Relaxed structures from a DFT study of Nb on Hf's site in HfO2 (P21/c)

They can include metastable forms and reference structures, such as a clean host or a free molecule. Learned potentials proposed many of the starting structures, and made any amorphous part.

A periodic cell (Hf47NbO96, charge -1, net moment 2 μB), relaxed in HSE06:
144
Lattice="-4.2489 10.3633 -5.2169 4.2489 10.3633 5.2169 11.0918 -5.1816 -5.2374" pbc="T T T"
Hf 7.716 5.375 -8.941
O 6.171 6.522 -7.958
O 6.691 3.865 -7.729
O 6.653 9.032 -7.73
O 8.507 0.895 -7.053
O 3.361 6.064 -7.02
O 8.488 6.059 -7.049
O 8.491 11.241 -7.049
Hf 5.073 4.943 -6.783
Hf 5.089 10.153 -6.754
Hf 7.292 2.374 -6.332
Hf 7.303 7.548 -6.324
Hf 2.19 7.56 -6.312
O 9.02 -1.709 -6.035
O 3.895 3.462 -6.016
O 9.023 3.463 -6.037
O -1.182 8.625 -6.04
O 3.909 8.65 -6.031
O 9.019 8.645 -6.035
O 10.856 1.257 -5.35
O 10.853 6.43 -5.351
O 10.88 11.581 -5.362
O 10.836 -3.914 -5.35
O 5.729 1.26 -5.323
O 0.631 6.436 -5.336
O 5.738 6.436 -5.349
O 0.622 11.618 -5.335
O 5.725 11.624 -5.347
O 6.215 3.917 -5.12
O 1.11 9.111 -5.109
O 6.222 9.111 -5.121
O 8.05 1.715 -4.438
O 2.933 6.909 -4.417
O 8.05 6.892 -4.436
O -2.185 12.079 -4.42
O 2.932 12.084 -4.423
O 8.04 12.067 -4.437
Hf 9.764 2.804 -4.15
Nb 9.81 13.171 -4.177
Hf 9.764 -2.372 -4.148
Hf 4.65 2.805 -4.141
Hf -0.462 7.989 -4.14
Hf 4.658 7.988 -4.148
Hf 9.767 7.986 -4.146
Hf -0.471 13.164 -4.136
Hf 4.655 13.17 -4.143
Hf 6.872 0.22 -3.705
Hf 11.988 0.219 -3.712
Hf 1.761 5.399 -3.701
Hf 6.869 5.394 -3.716
Hf 11.987 5.393 -3.71
Hf 1.759 10.579 -3.698
Hf 6.886 10.59 -3.712
Hf 11.969 10.604 -3.712
Hf 6.894 15.753 -3.699
O 8.592 -0.863 -3.424
O 3.476 4.313 -3.415
O 8.586 4.303 -3.425
O -1.627 9.497 -3.42
O 3.478 9.494 -3.422
O 8.589 9.48 -3.419
O 3.473 14.67 -3.421
O 8.572 14.713 -3.405
O 5.304 1.336 -2.723
O 10.424 1.335 -2.737
O 0.201 6.519 -2.726
O 5.305 6.509 -2.737
O 10.416 6.508 -2.742
O 0.195 11.7 -2.724
O 5.303 11.696 -2.733
O 10.426 11.653 -2.683
O 5.3 16.884 -2.728
O 5.789 -1.331 -2.507
O 0.674 3.849 -2.499
O 5.785 3.846 -2.505
O 10.899 3.848 -2.511
O 0.677 9.031 -2.497
O 5.781 9.018 -2.509
O 10.902 9.016 -2.512
O 0.672 14.209 -2.498
O 5.777 14.208 -2.502
O 2.499 0.865 -1.81
O 7.616 0.877 -1.818
O 7.614 6.049 -1.825
O 2.504 6.052 -1.809
O 12.733 6.063 -1.83
O 2.504 11.234 -1.812
O 7.604 11.221 -1.807
O 2.504 16.412 -1.819
Hf 4.218 -0.219 -1.532
Hf -0.896 4.968 -1.529
Hf 4.22 4.966 -1.53
Hf 9.335 4.964 -1.538
Hf -0.901 10.145 -1.528
Hf 4.225 10.146 -1.537
Hf 9.341 10.157 -1.538
Hf -0.89 15.324 -1.519
Hf 4.218 15.333 -1.533
Hf 1.323 2.372 -1.085
Hf 6.438 2.376 -1.091
Hf 11.573 2.379 -1.079
Hf 1.327 7.558 -1.088
Hf 6.446 7.556 -1.1
Hf 11.554 7.557 -1.103
Hf 1.325 12.737 -1.084
Hf 6.44 12.736 -1.096
Hf 1.318 17.923 -1.082
O 3.044 3.458 -0.811
O 8.151 3.466 -0.812
O 13.269 3.489 -0.82
O 3.045 8.645 -0.81
O 8.159 8.633 -0.815
O 3.043 13.825 -0.807
O 4.875 6.438 -0.124
O 9.985 6.442 -0.135
O 4.872 11.618 -0.121
O 0.328 19.495 0.049
O 0.243 3.927 0.113
O 5.349 3.924 0.107
O 10.46 3.928 0.1
O 0.243 9.102 0.115
O 5.358 9.107 0.096
O 10.467 9.115 0.099
O 0.241 14.271 0.12
O 5.351 14.289 0.11
O 2.074 6.9 0.796
O 7.183 6.899 0.792
O 12.285 6.926 0.791
O 2.073 12.076 0.797
O 7.178 12.086 0.8
O 2.091 17.258 0.79
Hf 3.792 7.99 1.078
Hf 8.904 7.985 1.07
Hf 3.782 13.176 1.083
Hf 6.008 5.398 1.519
Hf 6.006 10.576 1.514
O 2.61 4.307 1.802
O 2.612 9.489 1.805
O 7.73 9.497 1.791
O 2.605 14.672 1.807
O 4.44 6.515 2.486
O 4.445 11.701 2.491
O 4.925 9.024 2.692
Hf 3.363 10.142 3.7

A periodic cell (Hf47NbO96, net moment 1 μB), relaxed in HSE06:
144
Lattice="-4.2489 10.3633 -5.2169 4.2489 10.3633 5.2169 11.0918 -5.1816 -5.2374" pbc="T T T"
Hf 7.735 5.392 -8.932
O 6.171 6.516 -7.955
O 6.641 3.845 -7.745
O 6.652 9.029 -7.73
O 8.469 0.881 -7.053
O 8.484 11.241 -7.051
O 3.373 6.048 -7.043
O 8.477 6.05 -7.045
Hf 5.088 10.148 -6.755
Hf 5.089 4.965 -6.749
Hf 7.294 2.377 -6.328
Hf 2.195 7.555 -6.314
Hf 7.306 7.557 -6.319
O 9.019 -1.718 -6.037
O 3.906 3.466 -6.027
O 9.015 3.463 -6.038
O -1.207 8.649 -6.023
O 3.911 8.644 -6.031
O 9.019 8.648 -6.035
O 10.848 1.256 -5.355
O 10.851 6.437 -5.351
O 10.845 11.627 -5.356
O 10.854 -3.926 -5.35
O 5.737 1.257 -5.342
O 0.628 6.44 -5.34
O 5.74 6.438 -5.343
O 0.626 11.62 -5.337
O 5.757 11.622 -5.34
O 6.221 3.925 -5.121
O 1.107 9.106 -5.112
O 6.219 9.108 -5.117
O 8.048 1.716 -4.438
O 2.939 6.897 -4.429
O 8.053 6.894 -4.435
O -2.18 12.081 -4.418
O 2.94 12.079 -4.426
O 8.094 12.054 -4.435
Hf 9.763 2.802 -4.151
Nb 9.758 13.197 -4.163
Hf 9.767 -2.375 -4.149
Hf 4.651 2.806 -4.142
Hf -0.462 7.989 -4.14
Hf 4.654 7.989 -4.142
Hf 9.767 7.988 -4.149
Hf -0.463 13.17 -4.135
Hf 4.653 13.169 -4.139
Hf 6.874 0.216 -3.707
Hf 11.986 0.216 -3.718
Hf 1.759 5.398 -3.701
Hf 6.877 5.397 -3.706
Hf 11.985 5.393 -3.711
Hf 1.759 10.579 -3.699
Hf 6.884 10.579 -3.704
Hf 11.963 10.606 -3.72
Hf 6.875 15.759 -3.709
O 8.59 -0.875 -3.423
O 3.475 4.308 -3.416
O 8.593 4.306 -3.422
O -1.639 9.49 -3.412
O 3.474 9.489 -3.417
O 8.581 9.471 -3.414
O 3.477 14.671 -3.417
O 8.614 14.658 -3.426
O 5.309 1.334 -2.731
O 10.42 1.332 -2.738
O 0.192 6.517 -2.728
O 5.309 6.515 -2.732
O 10.422 6.515 -2.737
O 0.191 11.698 -2.725
O 5.306 11.698 -2.732
O 10.378 11.702 -2.743
O 5.312 16.876 -2.735
O 5.786 -1.336 -2.505
O 5.788 3.847 -2.507
O 10.906 3.842 -2.506
O 0.665 3.85 -2.5
O 0.671 9.03 -2.499
O 5.785 9.028 -2.506
O 10.898 9.032 -2.513
O 0.672 14.211 -2.499
O 5.789 14.211 -2.505
O 2.502 0.875 -1.813
O 7.621 0.874 -1.82
O 12.727 6.045 -1.819
O 2.505 6.057 -1.816
O 7.62 6.053 -1.82
O 2.503 11.238 -1.814
O 7.609 11.231 -1.815
O 2.504 16.419 -1.815
Hf 4.219 -0.216 -1.531
Hf -0.905 4.969 -1.532
Hf 4.221 4.967 -1.531
Hf 9.337 4.962 -1.536
Hf -0.897 10.146 -1.524
Hf 4.22 10.149 -1.531
Hf 9.332 10.15 -1.539
Hf -0.895 15.331 -1.523
Hf 4.218 15.33 -1.53
Hf 1.327 2.379 -1.088
Hf 6.442 2.375 -1.094
Hf 11.562 2.369 -1.093
Hf 1.326 7.557 -1.09
Hf 6.443 7.557 -1.095
Hf 11.553 7.558 -1.103
Hf 1.324 12.739 -1.087
Hf 6.439 12.739 -1.092
Hf 1.321 17.92 -1.084
O 13.298 3.448 -0.792
O 3.043 3.465 -0.806
O 8.162 3.462 -0.81
O 3.04 8.65 -0.803
O 8.156 8.643 -0.808
O 3.041 13.827 -0.805
O 4.874 6.438 -0.121
O 9.99 6.434 -0.124
O 4.872 11.621 -0.118
O 0.237 3.925 0.111
O 5.355 3.924 0.106
O 10.478 3.92 0.104
O 0.236 9.105 0.114
O 5.353 9.107 0.106
O 10.469 9.104 0.1
O 0.236 14.295 0.113
O 5.351 14.289 0.107
O 0.235 19.464 0.106
O 2.071 6.898 0.794
O 7.185 6.898 0.792
O 12.303 6.892 0.784
O 2.068 12.079 0.802
O 7.184 12.083 0.794
O 2.078 17.26 0.79
Hf 3.787 7.987 1.081
Hf 8.9 7.989 1.075
Hf 3.778 13.177 1.083
Hf 6.008 5.397 1.518
Hf 6.007 10.58 1.517
O 2.61 4.309 1.805
O 2.605 9.481 1.818
O 7.725 9.493 1.799
O 2.597 14.679 1.803
O 4.442 6.516 2.49
O 4.438 11.699 2.494
O 4.923 9.032 2.716
Hf 3.362 10.154 3.693

A periodic cell (Hf47NbO96, charge +1), relaxed in HSE06:
144
Lattice="-4.2489 10.3633 -5.2169 4.2489 10.3633 5.2169 11.0918 -5.1816 -5.2374" pbc="T T T"
Hf 7.738 5.388 -8.915
O 6.173 6.52 -7.954
O 6.663 3.864 -7.73
O 6.661 9.034 -7.733
O 8.497 11.219 -7.075
O 8.484 0.873 -7.039
O 3.368 6.058 -7.041
O 8.481 6.059 -7.048
Hf 5.083 10.145 -6.751
Hf 5.08 4.969 -6.749
Hf 7.3 2.375 -6.315
Hf 2.191 7.557 -6.316
Hf 7.303 7.561 -6.314
O 9.037 -1.726 -6.037
O 3.902 3.471 -6.019
O 9.02 3.47 -6.036
O -1.206 8.645 -6.025
O 3.906 8.646 -6.029
O 9.025 8.652 -6.044
O 10.858 6.435 -5.374
O 5.74 11.622 -5.35
O 10.916 -3.923 -5.334
O 5.736 1.256 -5.341
O 10.852 1.252 -5.345
O 0.621 6.444 -5.338
O 5.738 6.44 -5.34
O 10.853 11.614 -5.348
O 0.594 11.651 -5.33
O 6.215 3.923 -5.109
O 1.102 9.121 -5.119
O 6.217 9.106 -5.118
O 8.05 1.718 -4.434
O 2.934 6.896 -4.424
O 8.054 6.897 -4.437
O -2.082 12.118 -4.387
O 2.936 12.074 -4.435
O 8.058 12.068 -4.447
Hf 9.766 7.988 -4.151
Hf 9.765 -2.374 -4.145
Hf 4.647 2.804 -4.138
Hf 9.76 2.811 -4.145
Hf -0.46 7.99 -4.14
Hf 4.647 7.99 -4.142
Nb -0.483 13.199 -4.12
Hf 4.653 13.17 -4.146
Hf 9.762 13.171 -4.147
Hf 6.873 0.214 -3.711
Hf 11.962 0.224 -3.727
Hf 1.758 5.398 -3.702
Hf 6.872 5.401 -3.703
Hf 11.99 5.393 -3.715
Hf 1.752 10.587 -3.716
Hf 6.872 10.578 -3.707
Hf 11.992 10.581 -3.706
Hf 6.874 15.758 -3.709
O 8.595 -0.872 -3.425
O 3.462 4.291 -3.392
O 8.585 4.307 -3.42
O -1.636 9.503 -3.418
O 3.464 9.495 -3.423
O 8.588 9.485 -3.424
O 3.465 14.663 -3.411
O 8.588 14.665 -3.418
O 0.152 11.77 -2.796
O 5.307 1.333 -2.729
O 10.428 1.331 -2.746
O 0.199 6.524 -2.723
O 5.298 6.513 -2.727
O 10.428 6.515 -2.746
O 5.299 11.696 -2.734
O 10.424 11.707 -2.735
O 5.304 16.876 -2.733
O 5.786 -1.334 -2.509
O 0.682 3.842 -2.492
O 10.898 3.845 -2.512
O 5.78 3.854 -2.479
O 5.776 9.03 -2.505
O 10.903 9.031 -2.516
O 0.663 9.05 -2.501
O 0.637 14.195 -2.523
O 5.783 14.21 -2.508
O 2.499 0.877 -1.805
O 7.618 0.877 -1.822
O 2.499 6.042 -1.806
O 7.62 6.065 -1.823
O 12.742 6.053 -1.828
O 2.464 11.228 -1.821
O 7.619 11.243 -1.828
O 2.492 16.408 -1.808
Hf 4.216 -0.211 -1.533
Hf -0.895 4.966 -1.525
Hf 4.218 4.978 -1.531
Hf 9.333 4.967 -1.536
Hf -0.907 10.14 -1.521
Hf 4.208 10.15 -1.536
Hf 9.333 10.148 -1.539
Hf -0.881 15.339 -1.501
Hf 4.223 15.329 -1.53
Hf 1.329 2.38 -1.098
Hf 6.44 2.365 -1.096
Hf 11.563 2.37 -1.107
Hf 1.324 7.561 -1.09
Hf 6.444 7.563 -1.095
Hf 11.559 7.555 -1.105
Hf 1.33 12.744 -1.084
Hf 6.439 12.737 -1.097
Hf 1.329 17.924 -1.083
O 8.136 3.482 -0.801
O 13.276 3.458 -0.822
O 3.04 8.64 -0.806
O 8.155 8.653 -0.807
O 3.038 13.827 -0.806
O 3.073 3.438 -0.748
O 4.889 6.421 -0.118
O 9.993 6.439 -0.129
O 4.866 11.619 -0.124
O 0.259 3.92 0.116
O 10.468 3.919 0.095
O 0.241 9.099 0.115
O 5.347 9.104 0.106
O 10.474 9.105 0.096
O 0.246 14.292 0.107
O 5.348 14.291 0.106
O 0.239 19.469 0.118
O 5.287 3.883 0.168
O 2.084 6.87 0.788
O 7.186 6.902 0.796
O 12.311 6.89 0.779
O 2.069 12.082 0.796
O 7.18 12.077 0.791
O 2.069 17.272 0.804
Hf 3.787 7.985 1.081
Hf 8.905 7.991 1.075
Hf 3.788 13.167 1.08
Hf 6.018 5.407 1.526
Hf 6.006 10.575 1.514
O 2.643 4.237 1.764
O 2.612 9.481 1.81
O 7.723 9.493 1.804
O 2.62 14.678 1.806
O 4.435 6.505 2.493
O 4.441 11.698 2.495
O 4.921 9.025 2.719
Hf 3.361 10.145 3.694

A periodic cell (Hf47NbO96, charge +1), relaxed in HSE06:
144
Lattice="-4.2489 10.3633 -5.2169 4.2489 10.3633 5.2169 11.0918 -5.1816 -5.2374" pbc="T T T"
Hf 7.747 5.407 -8.922
O 6.165 6.505 -7.956
O 6.616 3.831 -7.754
O 6.651 9.024 -7.729
O 8.442 0.865 -7.052
O 3.383 6.036 -7.069
O 8.47 6.044 -7.04
O 8.477 11.24 -7.036
Hf 5.09 10.145 -6.755
Hf 5.097 4.975 -6.733
Hf 7.309 2.381 -6.315
Hf 2.2 7.551 -6.317
Hf 7.307 7.561 -6.314
O 9.019 -1.724 -6.037
O 3.912 3.47 -6.038
O 9.016 3.463 -6.037
O 3.914 8.639 -6.033
O 9.021 8.644 -6.039
O -1.226 8.663 -6.012
O 5.745 1.253 -5.367
O 10.845 1.256 -5.355
O 10.849 6.444 -5.352
O 10.867 -3.942 -5.349
O 0.627 6.439 -5.344
O 5.739 6.432 -5.342
O 0.631 11.62 -5.34
O 5.803 11.621 -5.328
O 10.822 11.65 -5.344
O 6.225 3.928 -5.124
O 1.106 9.1 -5.116
O 6.217 9.105 -5.113
O 8.048 1.718 -4.435
O 2.944 6.886 -4.441
O 8.048 6.908 -4.427
O -2.176 12.083 -4.415
O 2.949 12.072 -4.432
O 8.145 12.118 -4.401
Hf 9.766 2.803 -4.151
Hf 9.767 7.99 -4.154
Hf 9.766 -2.379 -4.15
Hf 4.652 2.806 -4.145
Hf -0.461 7.988 -4.139
Hf 4.649 7.989 -4.141
Hf -0.457 13.173 -4.136
Hf 4.651 13.17 -4.139
Nb 9.744 13.198 -4.134
Hf 6.877 0.211 -3.709
Hf 11.984 0.211 -3.717
Hf 1.758 5.396 -3.701
Hf 6.878 5.399 -3.7
Hf 11.985 5.398 -3.716
Hf 1.76 10.576 -3.703
Hf 6.873 10.569 -3.692
Hf 11.979 10.586 -3.73
Hf 6.848 15.769 -3.721
O 8.622 14.599 -3.468
O 8.591 -0.882 -3.421
O 3.475 4.303 -3.418
O 8.599 4.314 -3.425
O -1.649 9.481 -3.405
O 3.475 9.483 -3.412
O 8.591 9.503 -3.432
O 3.481 14.672 -3.419
O 10.379 11.77 -2.81
O 5.315 1.333 -2.74
O 10.42 1.334 -2.736
O 0.186 6.514 -2.728
O 5.311 6.525 -2.728
O 10.426 6.523 -2.737
O 0.191 11.694 -2.727
O 5.309 11.701 -2.731
O 5.315 16.875 -2.74
O 5.785 -1.338 -2.505
O 0.662 3.848 -2.499
O 5.79 3.849 -2.51
O 10.909 3.841 -2.506
O 0.67 9.028 -2.502
O 5.799 9.045 -2.507
O 10.891 9.05 -2.515
O 0.673 14.211 -2.503
O 5.796 14.215 -2.51
O 2.507 0.883 -1.817
O 7.628 0.871 -1.822
O 12.726 6.042 -1.82
O 2.506 6.061 -1.822
O 7.62 6.055 -1.816
O 2.504 11.24 -1.818
O 7.617 11.241 -1.825
O 2.505 16.421 -1.816
Hf 4.22 -0.215 -1.53
Hf -0.905 4.968 -1.53
Hf 4.22 4.966 -1.533
Hf 9.333 4.965 -1.539
Hf -0.89 10.147 -1.523
Hf 9.32 10.14 -1.535
Hf 4.215 10.15 -1.526
Hf -0.897 15.333 -1.527
Hf 4.219 15.326 -1.528
Hf 1.33 2.381 -1.089
Hf 6.446 2.373 -1.099
Hf 11.556 2.38 -1.112
Hf 1.326 7.555 -1.09
Hf 6.436 7.556 -1.091
Hf 11.552 7.561 -1.104
Hf 1.326 12.739 -1.093
Hf 6.438 12.742 -1.091
Hf 1.327 17.909 -1.09
O 13.3 3.438 -0.762
O 3.042 3.471 -0.801
O 8.173 3.455 -0.814
O 3.038 8.652 -0.796
O 8.156 8.652 -0.813
O 3.042 13.828 -0.806
O 4.872 6.437 -0.118
O 9.988 6.433 -0.121
O 4.873 11.621 -0.117
O 0.233 3.922 0.112
O 5.361 3.923 0.102
O 10.487 3.919 0.102
O 0.235 9.109 0.112
O 5.35 9.104 0.114
O 10.468 9.098 0.101
O 0.238 14.302 0.104
O 5.353 14.287 0.105
O 0.173 19.428 0.174
O 2.067 6.895 0.797
O 7.186 6.899 0.789
O 12.311 6.87 0.774
O 2.07 12.077 0.799
O 7.19 12.078 0.786
O 2.072 17.256 0.788
Hf 3.783 7.985 1.085
Hf 8.896 7.993 1.078
Hf 3.782 13.171 1.082
Hf 6.008 5.395 1.512
Hf 6.008 10.582 1.52
O 2.609 4.311 1.81
O 2.597 9.472 1.831
O 7.72 9.489 1.803
O 2.599 14.677 1.801
O 4.443 6.514 2.494
O 4.434 11.694 2.496
O 4.916 9.035 2.744
Hf 3.353 10.16 3.692

A periodic cell (Hf47NbO96, net moment 1 μB), relaxed in HSE06:
144
Lattice="-4.2489 10.3633 -5.2169 4.2489 10.3633 5.2169 11.0918 -5.1816 -5.2374" pbc="T T T"
Hf 7.736 5.393 -8.932
O 6.172 6.517 -7.956
O 6.642 3.846 -7.746
O 6.653 9.029 -7.731
O 8.47 0.882 -7.054
O 8.485 11.241 -7.052
O 3.374 6.048 -7.044
O 8.478 6.051 -7.046
Hf 5.089 10.148 -6.755
Hf 5.09 4.965 -6.75
Hf 7.295 2.377 -6.329
Hf 2.197 7.555 -6.315
Hf 7.307 7.557 -6.32
O 9.02 -1.717 -6.038
O 3.907 3.466 -6.028
O 9.016 3.464 -6.039
O -1.206 8.649 -6.024
O 3.912 8.644 -6.032
O 9.02 8.648 -6.036
O 10.855 -3.926 -5.351
O 10.85 1.257 -5.355
O 10.852 6.438 -5.352
O 10.846 11.627 -5.356
O 5.738 1.257 -5.343
O 0.629 6.44 -5.341
O 5.741 6.438 -5.344
O 0.627 11.62 -5.337
O 5.758 11.622 -5.341
O 6.222 3.926 -5.122
O 1.108 9.106 -5.113
O 6.22 9.108 -5.118
O 8.049 1.716 -4.439
O 2.94 6.897 -4.43
O 8.054 6.895 -4.436
O -2.178 12.081 -4.419
O 2.941 12.079 -4.427
O 8.095 12.054 -4.436
Hf 9.764 2.802 -4.152
Nb 9.759 13.197 -4.164
Hf 9.768 -2.375 -4.15
Hf 4.652 2.806 -4.143
Hf -0.461 7.989 -4.141
Hf 4.655 7.99 -4.143
Hf 9.769 7.988 -4.149
Hf -0.462 13.17 -4.136
Hf 4.655 13.169 -4.14
Hf 6.875 0.216 -3.708
Hf 11.987 0.216 -3.718
Hf 1.76 5.399 -3.702
Hf 6.878 5.398 -3.707
Hf 11.986 5.394 -3.712
Hf 1.76 10.579 -3.7
Hf 6.885 10.579 -3.704
Hf 11.964 10.606 -3.721
Hf 6.876 15.759 -3.71
O 8.591 -0.875 -3.424
O 3.476 4.308 -3.417
O 8.594 4.307 -3.423
O -1.638 9.491 -3.413
O 3.475 9.489 -3.418
O 8.582 9.472 -3.415
O 3.478 14.671 -3.418
O 8.615 14.659 -3.427
O 5.31 1.334 -2.732
O 10.421 1.333 -2.739
O 0.193 6.517 -2.728
O 5.31 6.515 -2.733
O 10.423 6.515 -2.738
O 0.192 11.698 -2.726
O 5.307 11.698 -2.733
O 10.379 11.701 -2.743
O 5.313 16.876 -2.736
O 5.787 -1.335 -2.506
O 5.789 3.847 -2.508
O 10.907 3.842 -2.506
O 0.666 3.85 -2.501
O 0.672 9.03 -2.5
O 5.786 9.028 -2.506
O 10.899 9.033 -2.514
O 0.673 14.211 -2.5
O 5.791 14.211 -2.506
O 2.503 0.875 -1.814
O 7.622 0.874 -1.821
O 12.728 6.045 -1.82
O 2.506 6.057 -1.817
O 7.622 6.053 -1.821
O 2.504 11.238 -1.815
O 7.61 11.231 -1.816
O 2.505 16.419 -1.816
Hf 4.22 -0.216 -1.531
Hf -0.904 4.969 -1.533
Hf 4.222 4.967 -1.532
Hf 9.338 4.963 -1.537
Hf -0.896 10.146 -1.525
Hf 4.221 10.149 -1.532
Hf 9.333 10.15 -1.539
Hf -0.894 15.332 -1.524
Hf 4.219 15.33 -1.531
Hf 1.328 2.379 -1.088
Hf 6.443 2.375 -1.095
Hf 11.563 2.369 -1.094
Hf 1.327 7.557 -1.091
Hf 6.444 7.557 -1.096
Hf 11.554 7.558 -1.104
Hf 1.325 12.739 -1.088
Hf 6.44 12.739 -1.093
Hf 1.322 17.92 -1.085
O 13.299 3.449 -0.793
O 3.044 3.466 -0.807
O 8.163 3.462 -0.811
O 8.157 8.643 -0.808
O 3.041 8.65 -0.803
O 3.042 13.827 -0.806
O 4.875 6.439 -0.122
O 9.992 6.434 -0.125
O 4.873 11.621 -0.119
O 0.239 3.925 0.11
O 5.356 3.924 0.105
O 10.479 3.92 0.103
O 0.238 9.105 0.113
O 5.354 9.107 0.105
O 10.47 9.105 0.1
O 0.237 14.295 0.112
O 5.352 14.29 0.106
O 0.235 19.465 0.106
O 2.072 6.898 0.793
O 7.186 6.898 0.791
O 12.304 6.892 0.783
O 2.069 12.079 0.801
O 7.185 12.083 0.793
O 2.079 17.261 0.789
Hf 3.788 7.988 1.08
Hf 8.901 7.989 1.074
Hf 3.779 13.178 1.082
Hf 6.009 5.398 1.517
Hf 6.008 10.58 1.516
O 2.611 4.309 1.805
O 2.606 9.481 1.817
O 7.726 9.493 1.798
O 2.598 14.679 1.802
O 4.443 6.516 2.49
O 4.439 11.699 2.493
O 4.924 9.032 2.716
Hf 3.363 10.154 3.692
